Relaxed structures: amorphous Ge11Se50Te39

A learned potential made each cell by melting and quenching, and DFT then relaxed it at 0 K.

A cell of the glass, with its volume free (Ge11Se50Te39), relaxed in r2SCAN+rVV10:
100
Lattice="14.7643 0 0 0 14.7643 0 0 0 14.7643" pbc="T T T"
Se 2.759 3.766 0.212
Se 13.175 9.886 0.248
Ge 1.914 10.49 0.24
Ge 11.352 11.426 0.167
Se 6.976 6.568 0.268
Se 4.203 11.125 0.37
Te 3.455 7.102 0.54
Te 2.687 1.101 0.928
Se 11.787 1.215 0.866
Se 11.327 6.112 1.005
Se 5.5 3.696 1.312
Se 1.554 8.494 1.494
Te 8.043 4.534 1.599
Te 0.429 12.111 1.61
Se 9.557 9.202 1.975
Te 9.931 14.463 1.955
Se 11.476 12.404 2.362
Se 7.503 12.773 2.583
Te 2.599 13.427 2.647
Te 5.453 1.58 2.725
Se 12.624 7.098 2.733
Te 13.576 1.202 2.768
Te 14.6 5.452 2.772
Se 6.196 9.197 3.087
Ge 8.106 10.626 3.259
Te 4.187 6.591 3.845
Te 4.249 10.727 3.776
Te 12.911 3.56 3.939
Te 9.232 2.677 4.016
Te 2.497 4.461 4.307
Te 12.86 10.257 4.463
Te 10.714 0.487 4.817
Se 0.467 9.495 4.925
Te 1.112 0.63 5.19
Te 4.463 2.622 5.195
Te 5.788 13.399 5.237
Te 9.205 6.408 5.294
Se 9.255 10.571 5.378
Te 6.815 4.526 5.535
Se 3.722 9.706 6.086
Te 12.908 12.579 6.088
Se 0.66 13.053 6.116
Se 5.224 6.404 6.215
Te 8.013 8.672 6.489
Te 7.327 0.918 6.624
Se 10.565 5.075 7.03
Se 3.916 13.526 7.028
Se 9.513 14.274 7.021
Ge 0.202 8.557 7.128
Se 14.346 3.981 7.29
Se 2.082 7.111 7.389
Se 13.081 7.15 7.412
Ge 0.319 1.703 7.507
Ge 4.427 11.317 7.671
Se 11.443 8.758 7.914
Se 6.789 11.185 8.116
Se 3.223 3.796 8.442
Se 13.442 0.187 8.467
Ge 1.266 5.177 8.541
Se 0.188 10.342 8.734
Te 11.39 1.768 8.776
Se 6.408 1.167 8.861
Se 2.21 1.74 9.046
Te 9.155 4.439 9.068
Se 6.571 7.723 9.421
Ge 12.671 10.16 9.38
Se 11.439 12.149 9.366
Se 3.574 10.386 9.699
Ge 5.933 9.937 10.012
Te 8.003 13.482 9.987
Se 12.831 3.25 10.282
Se 0.243 5.579 10.646
Te 9.332 11.127 10.723
Te 1.717 13.594 10.857
Te 10.799 5.554 11.006
Se 4.332 13.37 11.149
Te 5.37 6.463 11.291
Se 12.543 9.059 11.494
Se 8.916 0.266 11.908
Se 1.266 1.009 12.023
Se 9.296 7.375 12.049
Se 6.755 10.665 12.049
Te 5.097 0.782 12.146
Te 1.912 6.416 12.422
Te 12.236 2.056 12.513
Se 7.706 3.664 12.526
Se 13.805 12.764 12.488
Se 3.31 4.258 12.717
Se 1.491 9.915 12.692
Ge 7.505 6.016 12.758
Ge 13.947 10.424 12.804
Se 11.505 12.936 13.121
Te 4.946 9.084 13.712
Te 12.953 6.099 13.808
Se 8.36 13.741 13.769
Te 14.017 3.541 14.046
Te 9.585 3.308 14.212
Se 0.593 0.549 14.27
Te 5.916 14.561 14.541
Se 9.332 10.195 14.633

A cell of the glass, with its volume free (Ge11Se50Te39), relaxed in r2SCAN+rVV10:
100
Lattice="14.8083 0 0 0 14.8083 0 0 0 14.8083" pbc="T T T"
Se 7.421 3.74 0.018
Te 1.712 1.452 0.277
Ge 10.433 8.082 0.562
Se 5.374 0.311 0.815
Se 3.506 8.979 0.83
Ge 4.09 13.053 0.807
Te 8.846 1.896 1.118
Se 10.754 13.558 1.129
Te 0.799 4.137 1.158
Se 6.751 8.151 1.186
Se 14.319 11.642 1.182
Se 12.203 6.635 1.287
Se 13.142 3.316 1.424
Ge 11.938 11.47 1.414
Te 0.174 7.157 1.669
Se 3.841 5.123 1.85
Te 8.868 7.724 2.567
Se 9.281 4.021 2.659
Te 2.875 7.386 2.69
Te 7.29 11.58 2.664
Se 14.352 0.084 2.805
Se 3.305 12.679 2.981
Te 11.373 14.773 3.283
Ge 14.172 11.457 3.547
Se 3.609 1.687 3.716
Te 4.945 10.644 3.727
Se 11.878 10.723 3.654
Te 6.148 0.998 3.922
Ge 3.792 4.024 4.033
Te 0.282 2.363 4.056
Se 0.851 9.862 4.498
Se 9.019 14.76 4.551
Se 14.69 13.489 4.688
Se 9.421 3.077 4.783
Se 12.248 7.256 4.808
Se 6.643 8.373 4.813
Se 1.782 4.856 5.091
Te 8.58 12.295 5.057
Se 5.741 4.597 5.266
Se 11.635 3.396 5.519
Te 4.994 6.915 6.074
Ge 11.397 5.637 6.346
Se 9.015 5.915 6.38
Te 5.706 12.747 6.415
Se 14.487 1.721 6.513
Se 12.187 8.907 6.491
Ge 14.479 9.618 6.533
Te 5.919 0.8 6.693
Te 8.591 8.355 7.202
Te 2.033 1.568 7.403
Se 3.253 12.965 7.434
Se 13.502 11.613 7.455
Te 2.35 4.315 7.597
Se 1.064 8.126 7.688
Te 8.315 2.149 8.032
Te 9.706 13.053 8.129
Se 12.816 5.343 8.245
Te 7.263 11.229 8.585
Se 4.938 9.757 8.687
Te 0.186 13.022 8.991
Ge 14.151 7.168 9.053
Ge 3.637 11.609 9.348
Se 8.35 0.023 9.494
Se 5.381 2.95 9.51
Te 7.145 5.607 9.571
Se 9.97 3.514 9.719
Te 9.37 7.396 9.794
Se 13.822 1.95 9.996
Te 11.413 1.387 10.265
Se 3.125 2.97 10.311
Se 1.444 11.25 10.323
Te 12.796 8.96 10.444
Se 0.784 6.043 10.547
Te 11.615 12.755 10.729
Se 5.336 6.733 10.886
Se 4.888 12.836 11.001
Te 9.048 10.212 11.062
Te 6.466 1.514 11.665
Se 3.315 9.442 12.129
Se 9.464 12.734 12.104
Te 13.708 5.368 12.217
Se 6.87 9.678 12.25
Te 8.314 3.535 12.36
Te 0.265 1.816 12.517
Te 2.923 4.292 12.519
Se 13.296 7.849 12.735
Ge 3.897 11.653 12.815
Te 13.488 12.513 12.859
Te 10.58 1.696 13.205
Se 5.687 6.186 13.169
Se 9.579 7.106 13.341
Ge 7.344 7.816 13.711
Te 13.27 0.216 13.945
Te 1.558 8.521 13.927
Se 3.852 2.45 14.011
Se 2.344 13.056 13.969
Te 7.293 14.587 13.996
Se 10.911 10.229 14.48
Te 11.615 4.536 14.566
Se 5.505 11.457 14.591

A cell of the glass, with its volume free (Ge11Se50Te39), relaxed in r2SCAN+rVV10:
100
Lattice="14.8219 0 0 0 14.8219 0 0 0 14.8219" pbc="T T T"
Se 1.942 2.858 0.014
Se 2.553 6.701 0.335
Se 4.402 3.327 0.588
Te 5.277 9.822 0.58
Te 10.754 2.131 0.734
Se 2.815 10.47 0.666
Te 12.682 10.379 0.782
Se 4.037 14.036 1.156
Te 13.733 5.548 1.281
Te 7.135 3.888 1.447
Te 14.713 12.076 1.351
Te 6.924 0.836 1.466
Ge 3.582 5.186 1.807
Te 6.317 12.843 1.834
Te 9.409 12.184 1.911
Te 8.755 9.379 1.98
Ge 1.146 2.704 2.217
Se 9.347 0.621 2.344
Se 13.634 3.176 2.27
Se 10.965 5.766 2.259
Te 1.756 8.695 2.264
Se 5.377 6.361 2.838
Te 11.738 8.081 3.248
Ge 3.614 0.088 3.295
Se 1.282 0.636 3.375
Se 2.164 4.405 3.547
Se 8.819 5.645 3.726
Ge 3.957 8.003 3.804
Se 5.26 1.666 4.032
Te 14.166 6.78 4.05
Se 5.22 9.968 4.225
Se 1.2 10.513 4.183
Se 12.077 13.129 4.338
Se 3.717 13.153 4.905
Se 12.998 1.597 5.094
Te 12.755 10.781 5.244
Te 8.674 11.363 5.233
Te 9.532 7.398 5.365
Se 8.437 13.877 5.481
Se 2.845 7.176 5.715
Se 9.636 2.589 5.988
Ge 1.542 9.152 6.122
Se 4.048 1.954 6.159
Ge 12.882 14.337 6.224
Te 6.47 5.463 6.387
Ge 4.603 14.507 6.615
Te 7.211 2.804 6.74
Te 14.048 8.102 6.752
Te 5.219 9.846 6.777
Se 10.581 10.573 6.756
Se 0.246 13.651 6.865
Se 13.118 3.012 6.964
Se 11.097 6.158 7.02
Se 6.94 14.214 7.267
Se 2.9 10.625 7.495
Ge 11.056 2.073 7.842
Se 11.396 14.522 8.066
Te 1.295 2.202 8.393
Te 14.554 11.613 8.357
Se 3.639 13.765 8.657
Te 6.28 6.429 9.005
Se 2.031 7.216 9.158
Se 4.697 4.414 9.419
Te 10.299 6.722 9.361
Te 8.131 9.739 9.458
Se 13.698 4.791 9.626
Se 14.394 0.948 9.822
Te 3.453 1.241 9.766
Te 8.592 4.618 9.782
Se 6.404 11.574 9.804
Se 10.607 2.764 10.039
Ge 0.076 6.736 10.313
Se 13.364 8.595 10.302
Te 10.539 10.845 10.3
Se 1.069 11.925 10.484
Te 8.645 13.664 10.859
Se 6.828 0.682 11.033
Te 3.459 7.675 11.354
Te 4.026 4.952 11.801
Te 10.911 0.146 11.937
Te 0.558 1.762 12.02
Ge 13.289 4.797 11.975
Te 13.833 12.357 12.032
Ge 12.372 8.198 12.438
Te 5.728 11.121 12.367
Se 4.214 13.145 12.414
Se 0.404 6.068 12.583
Se 11.38 6.012 12.709
Se 10.605 9.792 12.651
Se 7.518 8.252 12.901
Se 5.638 0.142 12.991
Se 13.256 2.701 13.075
Se 9.52 2.308 13.392
Te 7.909 4.598 13.75
Te 5.225 7.376 13.923
Se 11.343 13.338 13.91
Te 0.012 13.972 13.979
Se 9.062 12.65 14.23
Se 13.914 8.488 14.275
Te 8.969 7.301 14.801

A cell of the glass, with its volume free (Ge11Se50Te39), relaxed in r2SCAN+rVV10:
100
Lattice="14.8398 0 0 0 14.8398 0 0 0 14.8398" pbc="T T T"
Ge 10.839 1.292 0.04
Se 4.613 0.327 0.05
Se 13.578 6.334 0.158
Te 14.328 0.702 0.28
Se 10.205 11.498 0.509
Se 10.757 3.591 0.599
Se 10.313 7.46 0.588
Te 13.991 12.679 0.623
Te 1.637 3.703 0.662
Se 6.332 7.431 0.682
Se 13.605 9.63 0.967
Ge 9.249 13.62 0.99
Se 4.112 3.548 1.356
Te 2.079 7.148 1.543
Ge 8.411 7.498 1.899
Ge 6.008 0.218 1.966
Se 7.275 2.248 2.045
Se 2.283 11.244 1.952
Se 10.966 0.046 2.081
Ge 0.862 9.403 2.106
Se 7.249 13.019 2.085
Se 2.387 0.05 2.666
Se 8.557 5.472 3.102
Se 8.868 9.445 3.228
Se 12.486 5.439 3.401
Se 3.86 3.946 3.647
Se 14.766 4.621 3.667
Se 5.384 9.407 3.665
Se 4.642 6.156 3.844
Se 4.526 14.828 3.842
Te 0.73 0.971 4.349
Ge 7.934 2.167 4.334
Se 10.278 2.721 4.327
Te 12.499 8.944 4.391
Se 0.215 9.205 4.405
Ge 6.847 5.694 4.72
Te 10.056 12.382 4.836
Se 7.462 0.005 5.11
Ge 7.322 9.291 5.055
Te 3.437 9.125 5.248
Te 14.275 13.544 5.296
Te 11.827 6.186 5.725
Se 3.089 11.618 5.715
Se 6.814 3.617 5.875
Te 11.989 10.977 6.194
Te 14.81 4.303 6.271
Se 7.405 7.299 6.369
Te 11.093 14.583 6.523
Te 10.462 3.686 6.684
Se 0.658 6.729 6.735
Te 7.721 11.282 6.712
Te 3.263 0.196 7.06
Se 3.109 3.935 7.447
Te 8.53 0.253 7.531
Se 12.268 2.138 7.573
Se 0.13 10.271 7.92
Ge 3.974 11.409 7.912
Te 0.437 13.263 8
Se 1.188 0.967 8.349
Ge 2.197 5.933 8.339
Se 10.229 8.447 8.315
Se 5.925 10.189 8.366
Se 4.519 13.592 8.737
Se 4.174 7.153 8.753
Te 5.207 4.71 8.901
Te 11.709 6.371 9.152
Se 6.107 1.753 9.251
Te 2.272 9.936 9.278
Te 13.952 3.983 9.376
Se 13.123 13.444 9.437
Se 8.832 8.971 10.092
Se 9.418 0.006 10.333
Se 9.875 5.067 10.313
Se 0.729 5.841 10.257
Te 13.29 9.525 10.282
Te 7.774 12.85 10.372
Te 3.722 2.216 10.756
Te 7.907 2.259 10.976
Te 14.168 12.017 11.268
Te 5.617 8.236 11.607
Te 9.421 11 11.605
Se 6.522 4.688 11.749
Se 1.909 13.62 11.752
Se 0.759 8.73 12.338
Se 11.873 8.87 12.468
Te 1.982 1.053 12.816
Se 5.029 3.187 12.754
Te 1.582 4.638 12.818
Te 9.874 6.243 12.837
Te 5.928 13.867 13.06
Se 12.64 0.964 13.286
Te 13.673 4.443 13.31
Te 4.826 11.295 13.299
Te 7.424 8.604 13.525
Ge 13.754 8.343 13.779
Te 8.642 4.031 13.948
Te 2.834 7.858 13.865
Se 8.896 0.227 13.962
Se 11.928 12.366 13.989
Te 2.276 12.13 14.207

A cell of the glass, with its volume free (Ge11Se50Te39), relaxed in r2SCAN+rVV10:
100
Lattice="14.8308 0 0 0 14.8308 0 0 0 14.8308" pbc="T T T"
Se 12.964 10.286 0.021
Se 12.477 0.009 0.591
Ge 2.508 9.08 0.672
Te 10.585 10.874 0.758
Te 4.44 13.882 0.766
Se 4.429 1.561 0.881
Te 14.4 13.228 1.12
Te 8.404 13.757 1.095
Te 7.837 3.864 1.292
Se 3.386 7.24 1.86
Se 6.636 9.444 2.008
Ge 13.996 9.518 2.069
Se 1.323 10.587 2.125
Se 14.347 7.169 2.239
Se 9.979 7.303 2.314
Te 1.328 0.215 2.407
Te 10.868 13.688 2.538
Te 11.705 4.081 2.717
Te 9.547 2.237 2.782
Te 13.824 1.869 3.195
Ge 4.847 8.483 3.272
Te 8.5 9.011 3.622
Se 2.812 3.082 3.728
Te 12.513 10.161 4.136
Se 11.375 7.417 4.216
Se 2.194 13.375 4.15
Te 5.019 14.042 4.205
Se 9.079 12.597 4.436
Se 3.849 10.313 4.522
Te 7.572 0.556 4.613
Se 5.503 6.87 4.855
Se 6.184 2.779 5.031
Te 0.634 3.27 5.009
Te 13.274 12.776 5.006
Ge 4.164 1.552 5.056
Se 8.469 5.385 5.187
Te 10.896 5.054 5.371
Se 0.384 6.755 5.529
Se 5.93 10.675 5.561
Se 11.184 0.781 5.838
Te 0.42 9.304 5.972
Ge 10.036 13.528 6.395
Te 0.879 14.361 6.456
Te 6.288 8.453 6.809
Se 9.867 2.31 7.043
Se 3.3 5.143 7.157
Se 10.062 8.911 7.246
Se 11.959 12.257 7.167
Se 2.622 9.052 7.287
Te 3.01 1.175 7.388
Te 7.116 4.449 7.643
Ge 1.179 6.076 7.71
Se 7.984 13.887 7.652
Te 12.244 7.821 7.898
Se 13.98 0.921 8.035
Se 11.176 5.531 8.592
Se 4.057 11.916 8.635
Se 14.6 4.488 8.727
Se 1.625 7.942 9.128
Te 0.165 11.757 9.161
Se 5.549 2.911 9.282
Se 7.392 6.417 9.313
Se 7.164 10.204 9.294
Te 4.922 14.216 9.317
Te 10.945 2.489 9.383
Ge 3.733 4.407 9.358
Ge 9.493 9.694 9.409
Ge 8.043 12.439 9.571
Te 0.353 0.33 10.124
Se 10.288 11.861 10.102
Ge 9.573 6.193 10.243
Te 8.894 0.876 10.46
Te 1.585 3.287 10.513
Te 2.506 11.241 10.54
Se 3.977 6.153 11.001
Te 13.448 10.541 11.011
Se 10.218 8.293 11.145
Se 6.652 13.438 11.219
Se 12.894 14.438 11.315
Te 13.534 5.88 11.552
Se 3.524 2.004 11.945
Te 13.034 3.191 11.989
Se 9.447 4.852 12.225
Se 13.455 12.65 12.631
Te 5.188 4.672 12.757
Te 5.572 9.085 13.025
Se 1.933 0.678 13.122
Te 9.614 1.467 13.073
Te 7.463 6.22 13.169
Se 7.767 10.248 13.2
Se 3.101 13.523 13.283
Se 9.405 13.754 13.638
Se 1.255 8.322 13.655
Se 12.559 6.713 13.773
Te 6.712 2.043 14.423
Se 9.24 8.865 14.546
Se 1.028 4.634 14.609
Se 4.117 10.591 14.624
Te 13.953 2.964 14.723
Ge 14.687 6.714 14.766

A cell of the glass, with its volume free (Ge11Se50Te39), relaxed in r2SCAN+rVV10:
100
Lattice="14.8117 0 0 0 14.8117 0 0 0 14.8117" pbc="T T T"
Te 14.476 2.716 0.013
Se 11.7 12.957 0.209
Se 0.597 12.818 0.49
Ge 12.191 5.659 0.552
Te 6.747 9.846 0.812
Te 8.359 5.849 0.931
Se 12.277 3.368 1.198
Te 0.552 8.87 1.243
Se 3.743 6.678 1.343
Te 3.81 13.305 1.407
Se 1.535 3.488 1.457
Se 5.658 0.202 1.631
Se 9.116 2.044 1.812
Se 12.409 7.146 2.431
Te 8.166 8.241 2.505
Se 13.576 0.642 2.667
Ge 0.227 13.572 2.72
Se 4.517 8.395 2.767
Se 9.736 0.175 3.101
Se 13.76 11.578 3.223
Te 4.539 2.747 3.461
Te 6.17 4.939 3.45
Te 2.383 9.659 3.548
Se 10.092 10.399 3.779
Te 6.364 12.712 3.826
Te 0.3 2.325 3.947
Te 9.029 4.171 3.856
Se 1.624 5.814 3.869
Se 2.303 13.861 3.879
Te 12.604 5.405 4.339
Te 11.66 12.506 4.478
Te 11.161 1.32 4.89
Se 6.422 10.448 5.118
Se 8.675 6.342 5.343
Te 2.91 3.598 5.6
Te 1.875 7.514 5.689
Ge 8.692 10.702 5.706
Se 9.181 2.584 5.9
Se 14.394 1.161 6.144
Te 14.191 8.979 6.095
Te 6.891 14.095 6.128
Te 11.098 6.709 6.191
Se 9.188 12.925 6.527
Te 1.59 14.411 6.603
Te 5.392 6.938 6.663
Te 0.475 11.587 6.811
Te 12.168 11.437 7.016
Te 3.36 11.66 6.999
Te 4.114 1.576 7.307
Se 6.395 2.865 7.329
Se 9.219 9.104 7.428
Se 1 5.628 7.528
Se 12.414 3.765 8.03
Se 5.182 8.705 8.451
Te 6.303 5.088 8.583
Te 13.398 7.6 8.721
Se 10.462 0.597 8.957
Ge 7.46 9.211 9.012
Se 1.065 2.276 9.097
Se 2.197 6.522 9.337
Te 3.511 13.213 9.419
Se 12.659 0.044 9.509
Ge 13.538 2.274 9.512
Se 12.671 9.965 9.576
Te 14.746 11.462 9.925
Ge 11.497 4.569 10.121
Te 3.792 4.706 10.131
Se 7.315 11.339 10.053
Se 9.248 3.882 10.611
Se 11.521 6.852 10.595
Se 8.232 7.7 10.688
Ge 9.595 1.548 10.991
Se 7.535 0.409 11.137
Ge 1.722 1.637 11.287
Se 3.835 0.71 11.392
Te 3.162 11.27 11.375
Se 13.049 3.441 11.528
Se 10.601 12.356 11.609
Se 6.276 8.067 12.017
Ge 6.824 10.397 12.184
Se 0.101 0.284 12.276
Se 1.838 3.889 12.33
Te 5.932 4.399 12.437
Se 14.454 11.428 12.604
Se 10.912 1.269 12.936
Se 5.059 11.779 13.021
Ge 12.161 11.497 13.183
Te 14.101 8.477 13.368
Ge 10.209 13.889 13.413
Te 6.524 0.497 13.641
Se 11.631 9.214 13.683
Se 13.947 5.894 13.816
Te 3.558 7.726 13.801
Se 8.54 10.514 13.861
Se 10.26 6.131 14.048
Te 2.185 14.411 14.037
Te 3.702 3.649 14.071
Te 7.193 3.145 14.613
Se 2.425 9.875 14.615
Se 8.208 13.765 14.716
